Relaxed structures from a DFT study of interstitial H next to interstitial O in SiGe (F-43m); an ordered alloy

They can include metastable forms, forms that only their symmetry keeps from distorting, and reference structures, such as a clean host or a free molecule. Many lattices were held, and may come from another functional. Learned potentials proposed many of the starting structures, and made any amorphous part.

A supercell with the defect (108 Ge, 1 H, 1 O and 108 Si atoms, charge -1), relaxed in r2SCAN:
218
Lattice="-0.0001 0 -16.6403 16.6402 0 0.0001 0 -16.6402 0" pbc="T T T"
Ge 0.006 -11.09 -16.633
Ge 13.869 -8.309 -16.629
Ge 0.001 -5.544 -16.637
Ge 11.093 -5.531 -16.624
Ge 13.865 -2.77 -16.637
Si 1.379 -15.251 -15.258
Si 6.93 -15.255 -15.261
Si 12.478 -15.253 -15.255
Si 4.147 -12.476 -15.28
Si 9.705 -12.48 -15.257
Si 15.253 -12.479 -15.254
Si 6.934 -9.706 -15.256
Si 12.479 -9.705 -15.253
Si 4.161 -6.934 -15.253
Si 9.706 -6.936 -15.255
Si 1.385 -4.158 -15.252
Si 6.932 -4.163 -15.256
Si 4.157 -1.387 -15.256
Si 9.706 -1.391 -15.262
Si 15.249 -1.382 -15.251
Si 1.391 -9.704 -15.248
Si 15.255 -6.927 -15.246
Si 12.479 -4.152 -15.247
Ge 5.504 -13.876 -13.909
Ge 11.089 -13.87 -13.868
Ge 16.637 -13.867 -13.864
Ge 2.782 -11.094 -13.871
Ge 8.316 -11.096 -13.869
Ge 13.866 -11.092 -13.866
Ge 0 -8.319 -13.863
Ge 5.547 -8.324 -13.866
Ge 11.09 -8.323 -13.865
Ge 8.319 -5.552 -13.869
Ge 2.771 -5.55 -13.866
Ge 13.865 -5.543 -13.864
Ge 5.544 -2.777 -13.87
Ge 11.09 -2.775 -13.868
Ge 16.635 -2.773 -13.867
Ge 2.761 -0.003 -13.872
Ge 8.318 -0.008 -13.877
Ge 13.863 0.001 -13.863
Si 4.142 -15.257 -12.492
Si 9.701 -15.27 -12.493
Si 15.243 -15.245 -12.473
Si 1.396 -12.478 -12.491
Si 6.863 -12.478 -12.544
Si 12.478 -12.483 -12.485
Si 4.16 -9.706 -12.476
Si 9.707 -9.713 -12.474
Si 15.255 -9.708 -12.478
Si 1.385 -6.933 -12.477
Si 6.934 -6.938 -12.48
Si 12.48 -6.934 -12.481
Si 4.157 -4.162 -12.481
Si 9.706 -4.169 -12.485
Si 15.25 -4.158 -12.477
Si 1.376 -1.386 -12.481
Si 6.931 -1.392 -12.486
Si 12.467 -1.392 -12.486
Ge 8.208 -13.899 -11.205
Ge 16.634 -16.637 -11.09
Ge 2.769 -13.868 -11.093
Ge 13.868 -13.847 -11.083
Ge 0.017 -11.096 -11.104
Ge 5.548 -11.093 -11.089
Ge 11.091 -11.113 -11.088
Ge 2.773 -8.319 -11.09
Ge 8.32 -8.324 -11.089
Ge 13.859 -8.327 -11.093
Ge 5.546 -5.551 -11.095
Ge 11.093 -5.551 -11.091
Ge 16.634 -5.549 -11.092
Ge 2.761 -2.779 -11.097
Ge 8.317 -2.786 -11.102
Ge 13.863 -2.769 -11.092
Ge 5.519 -0.018 -11.111
Ge 11.108 0 -11.091
Si 9.55 -12.499 -9.856
Si 6.894 -15.275 -9.73
Si 1.376 -15.247 -9.701
Si 12.493 -15.23 -9.683
Si 4.157 -12.481 -9.707
Si 15.266 -12.446 -9.71
Si 1.387 -9.704 -9.706
Si 6.947 -9.716 -9.691
Si 12.479 -9.708 -9.694
Si 4.161 -6.935 -9.705
Si 9.711 -6.941 -9.7
Si 15.249 -6.937 -9.704
Si 1.379 -4.163 -9.706
Si 6.931 -4.168 -9.708
Si 12.479 -4.16 -9.707
Si 4.142 -1.397 -9.711
Si 9.7 -1.4 -9.724
Si 15.243 -1.378 -9.699
Ge 10.685 -14.144 -8.599
Ge 8.207 -0.113 -8.353
Ge 13.868 -16.63 -8.299
Ge 5.544 -13.87 -8.323
Ge 16.625 -13.863 -8.314
Ge 2.771 -11.094 -8.317
Ge 8.35 -11.103 -8.308
Ge 13.957 -10.995 -8.319
Ge 0.021 -8.299 -8.313
Ge 5.55 -8.323 -8.32
Ge 11.09 -8.33 -8.305
Ge 2.77 -5.55 -8.321
Ge 8.32 -5.552 -8.319
Ge 13.865 -5.548 -8.316
Ge 5.505 -2.816 -8.329
Ge 11.089 -2.775 -8.322
Ge 16.637 -2.77 -8.319
Ge 2.769 0 -8.322
H 13.274 -13.657 -8.127
O 11.189 -12.912 -7.349
Si 9.547 -15.402 -6.957
Si 12.773 -12.594 -7.049
Si 4.156 -15.253 -6.934
Si 15.268 -15.258 -6.898
Si 1.379 -12.478 -6.932
Si 6.942 -12.487 -6.941
Si 9.791 -9.768 -6.886
Si 4.162 -9.708 -6.933
Si 15.286 -9.641 -6.901
Si 6.948 -6.95 -6.928
Si 1.397 -6.922 -6.93
Si 12.483 -6.935 -6.928
Si 4.147 -4.185 -6.929
Si 9.705 -4.163 -6.933
Si 15.253 -4.159 -6.933
Si 6.862 -1.45 -6.932
Si 1.396 -1.396 -6.932
Si 12.478 -1.39 -6.937
Ge 11.09 -16.632 -5.567
Ge 8.35 -13.855 -5.556
Ge 5.554 -11.097 -5.55
Ge 8.353 -8.357 -5.565
Ge 5.547 -16.636 -5.545
Ge 2.771 -13.864 -5.546
Ge 0.004 -11.085 -5.538
Ge 11.306 -11.094 -5.544
Ge 2.778 -8.318 -5.545
Ge 13.874 -8.29 -5.509
Ge 5.556 -5.556 -5.55
Ge 11.093 -5.55 -5.543
Ge 0.007 -5.539 -5.542
Ge 2.782 -2.777 -5.547
Ge 8.317 -2.776 -5.549
Ge 13.866 -2.774 -5.545
Ge 0.017 -0.012 -5.548
Ge 13.959 -13.865 -5.449
Si 1.387 -15.252 -4.158
Si 6.947 -15.237 -4.17
Si 12.479 -15.238 -4.164
Si 4.162 -12.479 -4.162
Si 9.789 -12.433 -4.221
Si 1.392 -9.702 -4.156
Si 6.948 -9.713 -4.166
Si 4.166 -6.934 -4.16
Si 9.707 -6.942 -4.16
Si 1.391 -4.153 -4.158
Si 6.934 -4.162 -4.16
Si 12.479 -4.159 -4.159
Si 4.16 -1.381 -4.159
Si 9.708 -1.378 -4.168
Si 15.255 -1.385 -4.162
Si 15.287 -12.448 -4.095
Si 12.483 -9.64 -4.096
Si 15.264 -6.91 -4.145
Ge 2.773 -16.637 -2.77
Ge 8.32 -16.636 -2.777
Ge 0.02 -13.861 -2.752
Ge 5.55 -13.867 -2.776
Ge 11.089 -13.855 -2.781
Ge 2.778 -11.092 -2.772
Ge 8.351 -11.114 -2.807
Ge 0.004 -8.315 -2.768
Ge 5.554 -8.326 -2.779
Ge 8.321 -5.551 -2.777
Ge 2.778 -5.547 -2.774
Ge 13.869 -5.535 -2.762
Ge 0 -2.77 -2.772
Ge 5.547 -2.773 -2.777
Ge 11.09 -2.771 -2.777
Ge 13.86 0.001 -2.781
Ge 13.873 -11.057 -2.745
Ge 11.1 -8.276 -2.727
Si 4.162 -15.251 -1.388
Si 9.709 -15.248 -1.394
Si 15.249 -15.25 -1.392
Si 1.397 -12.477 -1.377
Si 6.947 -12.475 -1.403
Si 12.482 -12.474 -1.39
Si 4.166 -9.706 -1.388
Si 9.706 -9.707 -1.395
Si 15.264 -9.692 -1.365
Si 1.39 -6.93 -1.384
Si 6.934 -6.936 -1.39
Si 12.483 -6.902 -1.356
Si 4.161 -4.159 -1.388
Si 9.706 -4.161 -1.39
Si 15.255 -4.152 -1.38
Si 1.384 -1.383 -1.387
Si 6.933 -1.387 -1.392
Si 12.48 -1.386 -1.389
Ge 16.634 -16.638 -0.002
Ge 2.77 -13.868 -0.003
Ge 8.319 -13.867 -0.004
Ge 13.864 -13.863 -0.001
Ge 5.555 -11.097 -0.008
Ge 11.093 -11.091 -0.002
Ge 2.778 -8.321 0.001
Ge 8.321 -8.324 -0.003
Ge 5.548 -5.55 -0.003
Ge 2.77 -2.773 -0.002
Ge 8.319 -2.776 -0.004
Ge 5.547 -0.003 -0.004
Ge 11.092 0.001 -0.004
